Relaxed surfaces of YTmBi2 (I41/amd)

Miller indices refer to the conventional cell with roughly a = 6.3 Å, c = 12.6 Å. A slab's termination, or an adsorbate's site, needn't be the most stable one. Unless it was free, the lattice is the bulk crystal's, which may come from another functional.

A (001) slab with H added as an adsorbate (8 Bi, 1 H, 4 Tm and 4 Y atoms), relaxed in r2SCAN with the first 8 atoms held:
17
Lattice="6.2776 0 0 0 6.2776 0 0 0 24.7573" pbc="T T F"
Bi 3.139 0 6.293
Bi 0 3.139 6.252
Y 0 0 6.582
Tm 3.139 3.139 6.596
Tm 3.139 0 9.481
Y 0 3.139 9.488
Bi 3.139 3.139 9.609
Bi 0 0 9.652
Bi 3.118 0.027 12.619
Bi 0.03 3.114 12.659
Y 3.17 3.169 12.745
Tm 6.257 6.254 12.748
Y 2.906 0.225 15.692
Tm 0.231 2.884 15.669
Bi 6.035 6.003 15.934
Bi 3.396 3.376 15.982
H 1.53 1.567 16.676

A (001) slab with H added as an adsorbate (8 Bi, 1 H, 4 Tm and 4 Y atoms), relaxed in r2SCAN with the first 8 atoms held:
17
Lattice="6.2776 0 0 0 6.2776 0 0 0 24.7573" pbc="T T F"
Bi 3.139 0 6.293
Bi 0 3.139 6.252
Y 0 0 6.582
Tm 3.139 3.139 6.596
Tm 3.139 0 9.481
Y 0 3.139 9.488
Bi 3.139 3.139 9.609
Bi 0 0 9.652
Bi 3.139 0 12.604
Bi 0 3.139 12.654
Tm 0 0 12.79
Y 3.139 3.139 12.783
Y 3.139 0 15.726
Bi 0 0 15.917
Tm 0 3.139 15.912
Bi 3.139 3.139 15.958
H 0 3.139 17.859

A (001) slab (8 Bi, 4 Tm and 4 Y atoms), relaxed in r2SCAN with the first 8 atoms held:
16
Lattice="6.2776 0 0 0 6.2776 0 0 0 24.7573" pbc="T T F"
Bi 3.139 0 6.293
Bi 0 3.139 6.252
Y 0 0 6.582
Tm 3.139 3.139 6.596
Tm 3.139 0 9.481
Y 0 3.139 9.488
Bi 3.139 3.139 9.609
Bi 0 0 9.652
Bi 3.139 0 12.605
Bi 0.004 3.134 12.644
Y 3.144 3.139 12.766
Tm 0.001 6.272 12.771
Tm 0.005 3.124 15.661
Y 3.135 6.27 15.678
Bi 3.146 3.13 16.004
Bi 6.276 6.259 15.958

A (001) slab with CO added as an adsorbate (8 Bi, 1 C, 1 O, 4 Tm and 4 Y atoms), relaxed in r2SCAN with the first 8 atoms held:
18
Lattice="6.2776 0 0 0 6.2776 0 0 0 24.7573" pbc="T T F"
Bi 3.139 0 6.293
Bi 0 3.139 6.252
Y 0 0 6.582
Tm 3.139 3.139 6.596
Tm 3.139 0 9.481
Y 0 3.139 9.488
Bi 3.139 3.139 9.609
Bi 0 0 9.652
Bi 6.274 3.134 12.627
Bi 3.136 6.274 12.607
Y 3.134 3.135 12.778
Tm 6.275 6.27 12.783
Tm 6.269 3.128 15.689
Y 3.133 6.272 15.677
Bi 3.135 3.136 16.024
Bi 6.273 6.276 15.978
C 0.087 3.34 18.127
O 0.132 3.44 19.254

A (001) slab with CO added as an adsorbate (8 Bi, 1 C, 1 O, 4 Tm and 4 Y atoms), relaxed in r2SCAN with the first 8 atoms held:
18
Lattice="6.2776 0 0 0 6.2776 0 0 0 24.7573" pbc="T T F"
Bi 3.139 0 6.293
Bi 0 3.139 6.252
Y 0 0 6.582
Tm 3.139 3.139 6.596
Tm 3.139 0 9.481
Y 0 3.139 9.488
Bi 3.139 3.139 9.609
Bi 0 0 9.652
Bi 3.139 6.271 12.584
Bi 0 3.135 12.65
Y 3.139 3.13 12.776
Tm 0 6.274 12.783
Tm 0 3.13 15.664
Y 3.139 6.267 15.698
Bi 3.139 3.135 16.022
Bi 0 6.273 15.985
C 3.139 0.232 18.201
O 3.139 0.359 19.325
